Relaxed surfaces of ThIrP (P63/mmc)

Miller indices refer to the conventional cell with roughly a = 4.2 Å, c = 7.9 Å. A slab's termination, or an adsorbate's site, needn't be the most stable one. Unless it was free, the lattice is the bulk crystal's, which may come from another functional.

A (10-12) slab (6 Ir, 6 P and 6 Th atoms), relaxed in RPBE:
18
Lattice="4.2005 0 0 0 10.8024 0 0 0 21.8942" pbc="T T F"
P 0 6.022 7.936
Ir 2.1 0.613 8.184
Th 2.1 8.132 8.33
Th 0 2.826 8.427
P 0 10.376 8.38
Ir 2.1 5.036 8.594
Ir 0 9.047 10.476
P 2.1 3.727 10.619
Th 2.1 0.501 10.947
Th 0 5.902 10.947
P 2.1 8.077 11.275
Ir 0 2.758 11.418
Ir 2.1 6.768 13.3
P 0 1.428 13.514
Th 0 8.978 13.467
Th 2.1 3.673 13.564
Ir 2.1 0.389 13.71
P 0 5.782 13.958

A (10-12) slab with C added as an adsorbate (1 C, 12 Ir, 12 P and 12 Th atoms), relaxed in RPBE with the first 20 atoms held:
37
Lattice="8.4011 0 0 0 10.8024 0 0 0 21.8942" pbc="T T F"
P 0 6.022 6.686
P 4.201 6.022 6.686
Ir 2.1 0.613 6.934
Ir 6.301 0.613 6.934
Th 2.1 8.132 7.08
Th 6.301 8.132 7.08
P 0 10.376 7.13
P 4.201 10.376 7.13
Th 0 2.826 7.177
Th 4.201 2.826 7.177
Ir 2.1 5.036 7.344
Ir 6.301 5.036 7.344
Ir 0 9.047 9.226
Ir 4.201 9.047 9.226
P 2.1 3.727 9.369
P 6.301 3.727 9.369
Th 2.1 0.501 9.697
Th 6.301 0.501 9.697
Th 0 5.902 9.697
Th 4.201 5.902 9.697
P 2.1 8.072 9.995
P 6.301 8.068 10.058
Ir 4.206 2.75 10.153
Ir 8.396 2.75 10.153
Ir 2.1 6.579 11.998
Th 0.278 8.979 12.209
Th 3.922 8.979 12.21
P 4.352 1.406 12.269
P 8.25 1.405 12.269
Th 2.1 3.626 12.312
Th 6.301 3.679 12.308
Ir 6.301 7.118 12.286
Ir 2.1 0.518 12.47
Ir 6.301 0.046 12.674
P 4.273 5.758 12.666
P 8.328 5.758 12.665
C 6.301 8.968 13.034

A (10-12) slab (12 Ir, 12 P and 12 Th atoms), relaxed in RPBE with the first 20 atoms held:
36
Lattice="8.4011 0 0 0 10.8024 0 0 0 21.8942" pbc="T T F"
P 0 6.022 6.686
P 4.201 6.022 6.686
Ir 2.1 0.613 6.934
Ir 6.301 0.613 6.934
Th 2.1 8.132 7.08
Th 6.301 8.132 7.08
P 0 10.376 7.13
P 4.201 10.376 7.13
Th 0 2.826 7.177
Th 4.201 2.826 7.177
Ir 2.1 5.036 7.344
Ir 6.301 5.036 7.344
Ir 0 9.047 9.226
Ir 4.201 9.047 9.226
P 2.1 3.727 9.369
P 6.301 3.727 9.369
Th 2.1 0.501 9.697
Th 6.301 0.501 9.697
Th 0 5.902 9.697
Th 4.201 5.902 9.697
P 2.1 8.079 10.028
P 6.301 8.079 10.028
Ir 0 2.753 10.168
Ir 4.201 2.753 10.168
Ir 2.1 6.769 12.053
Ir 6.301 6.769 12.053
Th 0 8.981 12.219
Th 4.201 8.981 12.219
P 0 1.427 12.263
P 4.201 1.427 12.263
Th 2.1 3.676 12.313
Th 6.301 3.677 12.313
Ir 2.1 0.394 12.463
Ir 6.301 0.393 12.463
P 0 5.791 12.708
P 4.2 5.791 12.708
